Relaxed structures from a DFT study of S on P's site in In4AsP3 (P-43m)

They can include metastable forms and reference structures, such as a clean host or a free molecule. Learned potentials proposed many of the starting structures, and made any amorphous part.

A periodic cell (As6In24P17S, charge +1), relaxed in r2SCAN+rVV10:
48
Lattice="-5.9341 -5.9341 5.9341 -5.9341 5.9341 5.9341 -5.9341 0 -11.8683" pbc="T T T"
In -7.483 1.47 -7.406
P -8.89 -2.945 -5.951
As -5.903 0.013 -5.954
As -11.851 -0.012 -5.945
P -8.9 2.991 -5.945
In -10.3 -4.474 -4.492
In -7.41 -1.504 -4.446
In -10.361 1.511 -4.446
S -11.863 -2.973 -2.988
P -14.838 -0.006 -2.957
P -8.897 -0.007 -3.007
P -2.96 0.001 -2.98
P -11.862 2.969 -2.982
P -5.94 2.965 -2.968
In -7.412 -4.421 -1.517
In -10.313 -1.464 -1.482
In -4.414 -1.51 -1.52
In -13.369 1.512 -1.525
In -7.444 1.496 -1.516
In -10.352 4.408 -1.514
P -8.9 -2.985 -0.019
As -11.884 -0.007 -0.018
As -5.93 -0.008 -0.022
As -0.023 0.014 -0.006
P -8.897 2.956 -0.009
In -10.357 -4.418 1.516
In -13.372 -1.503 1.513
In -7.438 -1.505 1.482
In -10.352 1.491 1.491
In -4.453 1.508 1.497
In -7.441 4.421 1.497
P -5.923 -2.965 2.938
P -2.962 0.011 2.937
P -11.85 2.964 2.945
P -14.83 0.006 2.979
P -8.902 -0.02 2.954
P -5.946 2.961 2.97
In -7.435 -4.412 4.393
In -10.363 -1.51 4.425
In -4.423 -1.506 4.397
In -7.454 1.487 4.418
In -4.45 4.431 4.422
P -8.903 -2.989 5.927
As -11.867 -0.008 5.928
P -8.896 2.96 5.923
In -7.492 -1.467 7.387
In -10.355 1.497 7.42
In -7.441 4.416 7.429

A periodic cell (As6In24P17S, charge +3), relaxed in r2SCAN+rVV10:
48
Lattice="-5.9341 -5.9341 5.9341 -5.9341 5.9341 5.9341 -5.9341 0 -11.8683" pbc="T T T"
In -7.449 1.278 -7.325
P -8.754 -2.885 -6.089
As -11.778 0.018 -5.988
P -8.925 2.933 -6.043
As -5.979 -0.055 -5.716
In -10.147 -4.587 -4.989
In -10.326 1.503 -4.418
In -7.472 -1.6 -4.294
P -8.943 -0.042 -2.952
P -11.801 3.025 -3.036
P -2.972 -0.029 -2.948
P -5.988 2.947 -2.913
P -9.564 -5.258 -2.611
S -11.132 -3.693 -2.61
In -13.306 1.529 -1.675
In -4.431 -1.527 -1.5
In -7.512 1.474 -1.476
In -7.476 -4.307 -1.359
In -10.495 4.464 -1.404
In -10.187 -1.508 -1.323
As -11.888 0.036 -0.06
As -5.929 0.009 -0.029
P -8.952 2.989 -0.032
P -8.841 -2.911 0.234
In -13.12 -1.802 1.207
In -10.359 1.521 1.519
In -4.443 1.532 1.45
In -7.491 4.414 1.497
In -10.345 -4.432 1.597
In -7.365 -1.389 1.607
P -2.931 0.043 2.877
P -5.963 2.94 2.896
P -5.899 -2.943 2.959
P -8.908 0.05 2.989
P -11.877 2.907 3.023
In -7.44 -4.395 4.334
In -4.372 -1.481 4.33
In -4.459 4.386 4.296
In -10.414 -1.445 4.376
In -7.438 1.55 4.426
P -8.946 -2.981 5.833
As -6.001 5.863 5.789
As -11.936 -0.021 5.924
P -8.899 2.966 5.936
In -7.723 -1.219 7.073
In -10.421 1.533 7.376
In -7.443 4.416 7.414
P -8.931 0.023 8.863

A periodic cell (As6In24P17S, charge -1), relaxed in r2SCAN+rVV10:
48
Lattice="-5.9341 -5.9341 5.9341 -5.9341 5.9341 5.9341 -5.9341 0 -11.8683" pbc="T T T"
As -6.017 0.075 -11.771
In -7.498 -1.524 -10.3
In -7.726 1.907 -7.877
In -10.442 4.501 -7.35
In -10.461 -1.518 -7.314
As -6.072 0.213 -6.202
P -8.801 -2.947 -5.987
P -9.008 2.955 -5.897
As -12.074 -0.237 -5.689
In -7.34 -1.406 -4.556
In -10.103 -4.52 -4.519
In -10.444 1.413 -4.458
In -4.451 1.435 -4.547
In -13.654 -1.963 -3.994
P -2.977 -0.027 -3.027
P -8.791 0.071 -3.039
P -11.833 2.976 -2.988
S -11.254 -2.974 -2.948
In -13.33 1.511 -1.568
In -7.404 1.586 -1.557
In -4.418 -1.519 -1.537
In -10.392 4.503 -1.515
In -10.04 -1.416 -1.445
As -11.833 -0.064 -0.082
As -5.986 -0.029 -0.055
P -8.788 -3.013 0.04
P -8.909 2.991 -0.037
In -13.331 -1.607 1.439
In -4.468 1.444 1.468
In -10.347 1.477 1.451
In -7.412 4.371 1.521
In -7.397 -1.521 1.553
P -11.783 -2.981 2.901
P -14.708 -0.081 2.949
P -11.844 2.988 2.88
P -5.93 -2.989 3.004
P -3.099 -0.087 2.993
P -8.871 0.022 2.952
P -5.915 2.924 3.02
In -7.497 -4.429 4.396
In -10.346 -1.485 4.384
In -13.312 1.511 4.379
In -7.38 1.413 4.523
P -8.98 -3.009 5.871
As -11.846 -0.014 5.934
P -8.891 2.961 5.914
In -10.351 1.526 7.443
P -8.965 0.037 8.955

A periodic cell (As6In24P17S, atomic moments summing to 0.5 μB), relaxed in r2SCAN+rVV10:
48
Lattice="-5.9341 -5.9341 5.9341 -5.9341 5.9341 5.9341 -5.9341 0 -11.8683" pbc="T T T"
In -7.483 1.459 -7.431
P -8.869 -2.959 -5.953
As -5.905 0.014 -5.962
P -8.91 2.962 -5.956
As -11.88 -0.057 -5.912
In -10.265 -4.493 -4.471
In -10.379 1.498 -4.453
In -7.41 -1.493 -4.449
S -11.814 -3.02 -2.97
P -8.882 0.015 -3.007
P -2.954 -0.029 -2.978
P -5.917 2.935 -2.985
P -11.858 2.983 -2.992
In -7.419 -4.427 -1.518
In -10.287 -1.485 -1.505
In -4.42 -1.53 -1.511
In -13.349 1.513 -1.529
In -7.43 1.49 -1.513
In -10.345 4.417 -1.526
P -8.876 -2.974 -0.007
As -11.859 -0.021 -0.031
As -5.919 -0.009 -0.01
P -8.9 2.948 -0.018
In -10.329 -4.438 1.503
In -13.343 -1.551 1.481
In -7.436 -1.495 1.503
In -10.361 1.491 1.494
In -4.428 1.52 1.492
In -7.432 4.402 1.488
P -2.981 -0.011 2.946
P -11.859 2.966 2.95
P -5.942 -2.969 2.955
P -14.781 -0.037 2.958
P -8.9 0.001 2.96
P -5.933 2.952 2.968
In -7.447 -4.426 4.4
In -10.366 -1.511 4.402
In -4.435 -1.528 4.417
In -7.425 1.47 4.438
As -5.935 -5.913 5.925
P -8.906 -2.972 5.906
As -11.861 -0.008 5.925
P -8.883 2.953 5.924
In -10.366 1.515 7.429
In -7.437 4.434 7.419
In -7.507 -1.526 7.467
P -8.916 0.028 8.91
In -10.372 -1.5 10.35

A periodic cell (As12In48P35S, charge +1), relaxed in r2SCAN+rVV10:
96
Lattice="5.9341 11.8683 5.9341 5.9341 5.9341 -11.8683 -5.9341 11.8683 -5.9341" pbc="T T T"
P 2.968 17.807 -14.813
In 1.507 16.276 -13.378
P -2.962 14.837 -11.877
P 2.972 14.829 -11.863
As 0.024 17.809 -11.872
P 2.971 20.753 -11.868
In 4.368 10.416 -10.42
In 1.5 13.375 -10.364
In 7.441 13.396 -10.358
In -1.509 16.299 -10.371
In 4.424 16.304 -10.364
In 4.432 22.236 -10.359
In 1.508 19.318 -10.341
S 5.933 8.906 -8.903
P -2.975 11.873 -8.898
P 2.966 11.867 -8.883
P -0.001 14.842 -8.9
P 5.934 14.845 -8.903
P 2.969 17.804 -8.898
P 5.934 20.764 -8.902
P 2.964 23.732 -8.904
P 5.935 26.696 -8.901
In 4.371 7.389 -7.39
In 1.481 10.365 -7.444
In 7.498 10.417 -7.387
In -1.511 13.378 -7.445
In 4.427 13.398 -7.447
In 1.507 16.302 -7.439
In 7.442 16.304 -7.442
In 4.424 19.316 -7.439
In 1.508 22.236 -7.435
In 7.435 22.235 -7.447
In 4.426 25.238 -7.444
P -2.976 8.903 -5.927
P 2.967 8.923 -5.939
As -0.006 11.876 -5.926
As 5.913 11.865 -5.94
P 2.967 14.838 -5.934
P 8.895 14.831 -5.941
P -2.968 14.858 -5.931
As 0.005 17.81 -5.931
As 5.93 17.802 -5.937
As 11.843 17.807 -5.93
P 2.965 20.772 -5.932
P 8.898 20.751 -5.936
As 5.932 23.732 -5.931
In -4.372 13.321 -4.484
In 1.503 7.441 -4.435
In -1.512 10.361 -4.428
In 4.428 10.361 -4.41
In 1.515 13.377 -4.427
In 7.444 13.372 -4.43
In -1.484 16.298 -4.426
In 4.424 16.301 -4.427
In 10.359 16.274 -4.426
In 1.51 19.318 -4.422
In 7.416 19.314 -4.427
In 4.417 22.235 -4.427
P -2.962 5.929 -2.966
P 2.973 5.94 -2.974
P 0.003 8.903 -2.965
P 5.934 8.904 -2.957
P 2.972 11.872 -2.964
P 0.012 14.837 -2.966
P 5.937 14.835 -2.977
P 2.967 17.805 -2.967
P 8.901 17.806 -2.989
P -0.005 20.774 -2.964
P 5.922 20.772 -2.967
In 1.507 4.427 -1.532
In -1.507 7.438 -1.509
In 4.426 7.444 -1.502
In 1.511 10.366 -1.508
In -1.483 13.381 -1.507
In 4.433 13.382 -1.506
In 1.515 16.3 -1.506
In 7.439 16.295 -1.512
In -1.503 19.311 -1.505
In 4.417 19.314 -1.506
In 1.505 22.233 -1.505
As 0.023 5.93 0.003
P 2.968 8.903 0.002
As 0.005 11.867 0.003
As 5.935 11.871 0
P 2.97 14.837 -0.002
As 0.001 17.798 -0.003
As 5.935 17.806 -0.01
In 4.429 10.367 1.504
In 1.511 13.381 1.503
In 7.444 13.379 1.498
In 4.427 16.3 1.497
In 1.506 19.303 1.507
P 2.968 5.932 2.951
P 2.966 11.869 2.964
P 5.935 14.838 2.956
In 4.427 13.382 4.403

A periodic cell (As6In24P17S, charge +1), relaxed in HSE06:
48
Lattice="-5.9341 -5.9341 5.9341 -5.9341 5.9341 5.9341 -5.9341 0 -11.8683" pbc="T T T"
In -7.483 1.47 -7.406
P -8.89 -2.945 -5.951
As -5.903 0.013 -5.954
As -11.851 -0.012 -5.945
P -8.9 2.991 -5.945
In -10.3 -4.474 -4.492
In -7.41 -1.504 -4.446
In -10.361 1.511 -4.446
S -11.863 -2.973 -2.988
P -14.838 -0.006 -2.957
P -8.897 -0.007 -3.007
P -2.96 0.001 -2.98
P -11.862 2.969 -2.982
P -5.94 2.965 -2.968
In -7.412 -4.421 -1.517
In -10.313 -1.464 -1.482
In -4.414 -1.51 -1.52
In -13.369 1.512 -1.525
In -7.444 1.496 -1.516
In -10.352 4.408 -1.514
P -8.9 -2.985 -0.019
As -11.884 -0.007 -0.018
As -5.93 -0.008 -0.022
As -0.023 0.014 -0.006
P -8.897 2.956 -0.009
In -10.357 -4.418 1.516
In -13.372 -1.503 1.513
In -7.438 -1.505 1.482
In -10.352 1.491 1.491
In -4.453 1.508 1.497
In -7.441 4.421 1.497
P -5.923 -2.965 2.938
P -2.962 0.011 2.937
P -11.85 2.964 2.945
P -14.83 0.006 2.979
P -8.902 -0.02 2.954
P -5.946 2.961 2.97
In -7.435 -4.412 4.393
In -10.363 -1.51 4.425
In -4.423 -1.506 4.397
In -7.454 1.487 4.418
In -4.45 4.431 4.422
P -8.903 -2.989 5.927
As -11.867 -0.008 5.928
P -8.896 2.96 5.923
In -7.492 -1.467 7.387
In -10.355 1.497 7.42
In -7.441 4.416 7.429

A periodic cell (As6In24P17S, net moment 1 μB), relaxed in HSE06:
48
Lattice="-5.9341 -5.9341 5.9341 -5.9341 5.9341 5.9341 -5.9341 0 -11.8683" pbc="T T T"
In -7.497 1.459 -7.433
P -8.87 -2.965 -5.954
As -5.912 0.006 -5.966
P -8.911 2.96 -5.951
As -11.878 -0.044 -5.918
In -10.261 -4.493 -4.467
In -7.414 -1.501 -4.445
In -10.372 1.499 -4.443
S -11.818 -3.013 -2.968
P -8.877 0.012 -3.001
P -2.954 -0.02 -2.981
P -5.914 2.938 -2.992
P -11.858 2.978 -2.987
In -7.415 -4.428 -1.522
In -10.275 -1.486 -1.498
In -4.416 -1.522 -1.515
In -13.355 1.51 -1.533
In -7.427 1.499 -1.518
In -10.341 4.416 -1.529
P -8.868 -2.977 -0.004
As -11.858 -0.023 -0.034
As -5.924 -0.008 -0.012
P -8.896 2.952 -0.017
In -10.333 -4.437 1.496
In -13.344 -1.549 1.483
In -7.432 -1.499 1.508
In -10.357 1.492 1.49
In -4.427 1.515 1.494
In -7.431 4.407 1.493
P -11.853 2.964 2.95
P -5.946 -2.973 2.961
P -14.779 -0.038 2.957
P -8.901 -0.001 2.956
P -2.985 -0.019 2.95
P -5.931 2.952 2.963
In -7.446 -4.426 4.41
In -10.366 -1.51 4.399
In -4.437 -1.533 4.42
In -7.432 1.479 4.429
As -5.931 -5.924 5.929
P -8.915 -2.973 5.905
As -11.858 -0.008 5.926
P -8.886 2.957 5.923
In -10.366 1.52 7.432
In -7.439 4.427 7.428
In -7.517 -1.515 7.455
P -8.922 0.03 8.906
In -10.368 -1.504 10.345

A periodic cell (As6In24P17S, charge +3), relaxed in HSE06:
48
Lattice="-5.9341 -5.9341 5.9341 -5.9341 5.9341 5.9341 -5.9341 0 -11.8683" pbc="T T T"
In -7.46 1.27 -7.322
P -8.764 -2.892 -6.081
As -11.777 0.023 -5.997
P -8.933 2.921 -6.045
As -5.974 -0.05 -5.723
In -10.153 -4.585 -4.96
In -10.331 1.496 -4.414
In -7.468 -1.595 -4.302
P -8.935 -0.04 -2.951
P -11.804 3.02 -3.036
P -2.973 -0.03 -2.948
P -5.977 2.943 -2.907
P -9.567 -5.255 -2.591
S -11.131 -3.695 -2.577
In -13.309 1.531 -1.669
In -4.434 -1.521 -1.498
In -7.508 1.479 -1.472
In -7.47 -4.294 -1.363
In -10.502 4.459 -1.404
In -10.179 -1.499 -1.322
As -11.88 0.04 -0.063
As -5.932 0.011 -0.025
P -8.949 2.998 -0.031
P -8.847 -2.914 0.228
In -13.078 -1.846 1.168
In -10.357 1.526 1.518
In -4.446 1.529 1.456
In -7.484 4.42 1.496
In -10.345 -4.434 1.597
In -7.373 -1.395 1.602
P -2.936 0.036 2.88
P -5.963 2.941 2.902
P -5.903 -2.945 2.954
P -8.91 0.05 2.987
P -11.873 2.914 3.017
In -7.438 -4.4 4.333
In -4.377 -1.489 4.33
In -4.458 4.387 4.297
In -10.409 -1.441 4.379
In -7.443 1.548 4.423
P -8.949 -2.99 5.829
As -5.995 5.864 5.795
As -11.935 -0.013 5.917
P -8.901 2.968 5.932
In -7.75 -1.193 7.044
In -10.418 1.534 7.375
In -7.442 4.414 7.412
P -8.932 0.029 8.864

A periodic cell (As6In24P17S, charge -1), relaxed in HSE06:
48
Lattice="-5.9341 -5.9341 5.9341 -5.9341 5.9341 5.9341 -5.9341 0 -11.8683" pbc="T T T"
As -5.993 0.065 -11.78
In -7.737 1.912 -7.876
In -10.43 4.486 -7.363
In -10.461 -1.511 -7.318
As -6.081 0.216 -6.202
P -8.801 -2.943 -5.992
P -9.004 2.956 -5.89
As -12.077 -0.239 -5.69
In -7.338 -1.407 -4.557
In -10.1 -4.514 -4.514
In -10.449 1.414 -4.463
In -4.455 1.43 -4.548
In -13.661 -1.956 -3.997
S -11.253 -2.975 -2.951
P -2.976 -0.024 -3.02
P -8.791 0.074 -3.045
P -11.839 2.976 -2.99
In -13.326 1.508 -1.562
In -7.397 1.577 -1.555
In -4.416 -1.521 -1.535
In -10.041 -1.422 -1.455
In -10.401 4.5 -1.508
As -11.818 -0.062 -0.08
P -8.791 -3.012 0.045
As -5.972 -0.022 -0.046
P -8.904 2.99 -0.042
In -13.33 -1.596 1.438
In -10.344 1.485 1.454
In -4.46 1.453 1.48
In -7.418 4.377 1.518
In -7.395 -1.519 1.552
In -1.559 -1.519 1.558
P -11.79 -2.983 2.895
P -11.846 2.988 2.887
P -5.935 -2.989 3.01
P -14.716 -0.087 2.955
P -3.09 -0.087 2.992
P -8.874 0.018 2.954
P -5.926 2.925 3.017
In -7.492 -4.435 4.408
In -10.351 -1.491 4.382
In -13.317 1.509 4.381
In -7.38 1.408 4.524
P -8.981 -3.009 5.87
As -11.852 -0.014 5.931
P -8.889 2.955 5.915
In -10.359 1.527 7.443
P -8.965 0.045 8.953

A periodic cell (As6In24P17S, charge +1), relaxed in DD-RSH-CAM:
48
Lattice="-5.9341 -5.9341 5.9341 -5.9341 5.9341 5.9341 -5.9341 0 -11.8683" pbc="T T T"
In -7.483 1.47 -7.406
P -8.89 -2.945 -5.951
As -5.903 0.013 -5.954
As -11.851 -0.012 -5.945
P -8.9 2.991 -5.945
In -10.3 -4.474 -4.492
In -7.41 -1.504 -4.446
In -10.361 1.511 -4.446
S -11.863 -2.973 -2.988
P -14.838 -0.006 -2.957
P -8.897 -0.007 -3.007
P -2.96 0.001 -2.98
P -11.862 2.969 -2.982
P -5.94 2.965 -2.968
In -7.412 -4.421 -1.517
In -10.313 -1.464 -1.482
In -4.414 -1.51 -1.52
In -13.369 1.512 -1.525
In -7.444 1.496 -1.516
In -10.352 4.408 -1.514
P -8.9 -2.985 -0.019
As -11.884 -0.007 -0.018
As -5.93 -0.008 -0.022
As -0.023 0.014 -0.006
P -8.897 2.956 -0.009
In -10.357 -4.418 1.516
In -13.372 -1.503 1.513
In -7.438 -1.505 1.482
In -10.352 1.491 1.491
In -4.453 1.508 1.497
In -7.441 4.421 1.497
P -5.923 -2.965 2.938
P -2.962 0.011 2.937
P -11.85 2.964 2.945
P -14.83 0.006 2.979
P -8.902 -0.02 2.954
P -5.946 2.961 2.97
In -7.435 -4.412 4.393
In -10.363 -1.51 4.425
In -4.423 -1.506 4.397
In -7.454 1.487 4.418
In -4.45 4.431 4.422
P -8.903 -2.989 5.927
As -11.867 -0.008 5.928
P -8.896 2.96 5.923
In -7.492 -1.467 7.387
In -10.355 1.497 7.42
In -7.441 4.416 7.429

A periodic cell (As6In24P17S, net moment 1 μB), relaxed in DD-RSH-CAM:
48
Lattice="-5.9341 -5.9341 5.9341 -5.9341 5.9341 5.9341 -5.9341 0 -11.8683" pbc="T T T"
In -7.496 1.464 -7.439
P -8.871 -2.965 -5.952
As -5.912 0.011 -5.968
P -8.91 2.96 -5.952
As -11.877 -0.05 -5.915
In -10.263 -4.49 -4.463
In -7.414 -1.5 -4.446
In -10.372 1.5 -4.443
S -11.82 -3.012 -2.97
P -8.878 0.011 -3.003
P -2.954 -0.022 -2.98
P -5.913 2.938 -2.989
P -11.858 2.979 -2.987
In -7.415 -4.426 -1.522
In -10.278 -1.488 -1.505
In -4.417 -1.525 -1.515
In -13.355 1.512 -1.533
In -7.429 1.498 -1.518
In -10.34 4.417 -1.529
P -8.872 -2.976 -0.008
As -11.859 -0.026 -0.036
As -5.923 -0.008 -0.011
P -8.898 2.951 -0.017
In -10.331 -4.436 1.499
In -13.345 -1.549 1.485
In -7.435 -1.5 1.507
In -10.357 1.491 1.49
In -4.426 1.518 1.496
In -7.431 4.404 1.494
P -2.985 -0.018 2.949
P -11.854 2.964 2.947
P -5.947 -2.975 2.958
P -14.78 -0.036 2.958
P -8.9 -0.001 2.955
P -5.931 2.952 2.967
In -7.448 -4.425 4.407
In -10.362 -1.511 4.399
In -4.435 -1.535 4.417
In -7.432 1.477 4.431
As -5.932 -5.92 5.931
P -8.911 -2.972 5.908
As -11.857 -0.009 5.926
P -8.885 2.956 5.923
In -10.363 1.52 7.432
In -7.44 4.427 7.429
In -7.515 -1.518 7.461
P -8.92 0.027 8.908
In -10.368 -1.504 10.347

A periodic cell (As6In24P17S, charge +3), relaxed in DD-RSH-CAM:
48
Lattice="-5.9341 -5.9341 5.9341 -5.9341 5.9341 5.9341 -5.9341 0 -11.8683" pbc="T T T"
In -7.453 1.282 -7.33
P -8.758 -2.885 -6.085
As -11.773 0.017 -5.992
P -8.934 2.926 -6.047
As -5.977 -0.048 -5.72
In -10.15 -4.582 -4.968
In -10.327 1.498 -4.415
In -7.469 -1.598 -4.297
P -8.941 -0.044 -2.951
P -11.799 3.023 -3.038
P -2.974 -0.03 -2.947
P -5.983 2.946 -2.904
P -9.568 -5.255 -2.597
S -11.13 -3.695 -2.591
In -13.307 1.535 -1.674
In -4.433 -1.524 -1.499
In -7.513 1.476 -1.475
In -7.473 -4.296 -1.364
In -10.499 4.461 -1.405
In -10.189 -1.507 -1.327
As -11.887 0.041 -0.063
As -5.931 0.011 -0.029
P -8.949 2.997 -0.033
P -8.848 -2.912 0.23
In -13.099 -1.83 1.186
In -10.357 1.524 1.514
In -4.445 1.531 1.455
In -7.486 4.419 1.496
In -10.347 -4.431 1.6
In -7.372 -1.393 1.605
P -2.933 0.043 2.878
P -5.965 2.939 2.902
P -5.901 -2.945 2.954
P -8.909 0.053 2.989
P -11.87 2.908 3.018
In -7.437 -4.399 4.332
In -4.374 -1.486 4.326
In -4.46 4.388 4.296
In -10.407 -1.444 4.378
In -7.44 1.546 4.428
P -8.946 -2.991 5.831
As -5.999 5.862 5.796
As -11.935 -0.016 5.916
P -8.902 2.966 5.934
In -7.735 -1.211 7.063
In -10.417 1.53 7.377
In -7.444 4.413 7.415
P -8.929 0.026 8.867

A periodic cell (As6In24P17S, charge -1), relaxed in DD-RSH-CAM:
48
Lattice="-5.9341 -5.9341 5.9341 -5.9341 5.9341 5.9341 -5.9341 0 -11.8683" pbc="T T T"
As -5.997 0.068 -11.776
In -7.732 1.909 -7.873
In -10.428 4.488 -7.361
In -10.464 -1.512 -7.313
As -6.089 0.222 -6.209
P -8.8 -2.943 -5.992
P -9.005 2.95 -5.89
As -12.087 -0.245 -5.683
In -7.337 -1.405 -4.559
In -4.457 1.426 -4.551
In -10.101 -4.511 -4.511
In -10.452 1.41 -4.464
In -13.656 -1.955 -3.999
S -11.261 -2.976 -2.95
P -2.977 -0.025 -3.023
P -8.79 0.075 -3.047
P -11.835 2.977 -2.991
In -13.326 1.51 -1.565
In -7.398 1.581 -1.556
In -4.416 -1.521 -1.535
In -10.041 -1.425 -1.458
In -10.403 4.503 -1.507
As -11.821 -0.065 -0.084
P -8.791 -3.014 0.047
As -5.973 -0.021 -0.046
P -8.907 2.991 -0.042
In -13.33 -1.601 1.437
In -10.346 1.484 1.452
In -4.454 1.454 1.481
In -7.417 4.373 1.521
In -7.395 -1.52 1.554
In -1.561 -1.52 1.561
P -11.786 -2.983 2.894
P -11.847 2.989 2.885
P -5.933 -2.99 3.011
P -14.715 -0.089 2.955
P -3.09 -0.089 2.999
P -8.872 0.022 2.953
P -5.921 2.923 3.02
In -7.494 -4.435 4.406
In -10.349 -1.488 4.38
In -13.318 1.51 4.379
In -7.376 1.407 4.525
P -8.978 -3.004 5.87
As -11.853 -0.013 5.933
P -8.886 2.956 5.912
In -10.356 1.529 7.442
P -8.962 0.044 8.95
